Relaxed surfaces of Si (Fd-3m)

Miller indices refer to the conventional cell with roughly a = 5.4 Å. A slab's termination, or an adsorbate's site, needn't be the most stable one. Unless it was free, the lattice is the bulk crystal's, which may come from another functional.

A (210) slab (Si26), relaxed in r2SCAN:
26
Lattice="5.4442 0 0 -2.7221 6.0868 0 0 0 28.9369" pbc="T T F"
Si 2.905 0.865 6.993
Si -0.209 4.803 7.816
Si 0.925 2.549 8.029
Si 4.702 0.948 8.605
Si -2.084 5.14 9.229
Si 2.062 3.312 9.938
Si 3.452 1.508 10.538
Si -0.691 5.788 11.079
Si 0.668 3.961 11.72
Si -0.662 2.13 12.368
Si 0.696 0.296 12.941
Si 2.033 4.57 13.547
Si 3.391 2.746 14.168
Si 2.053 0.906 14.769
Si 0.689 5.169 15.39
Si -0.696 3.356 15.995
Si 0.662 1.522 16.568
Si 2.054 5.778 17.217
Si 3.413 3.951 17.858
Si 1.992 2.144 18.399
Si 3.382 0.34 18.999
Si -0.638 4.599 19.708
Si 0.742 2.704 20.331
Si 4.519 1.103 20.908
Si 2.931 4.936 21.121
Si 2.539 2.787 21.944
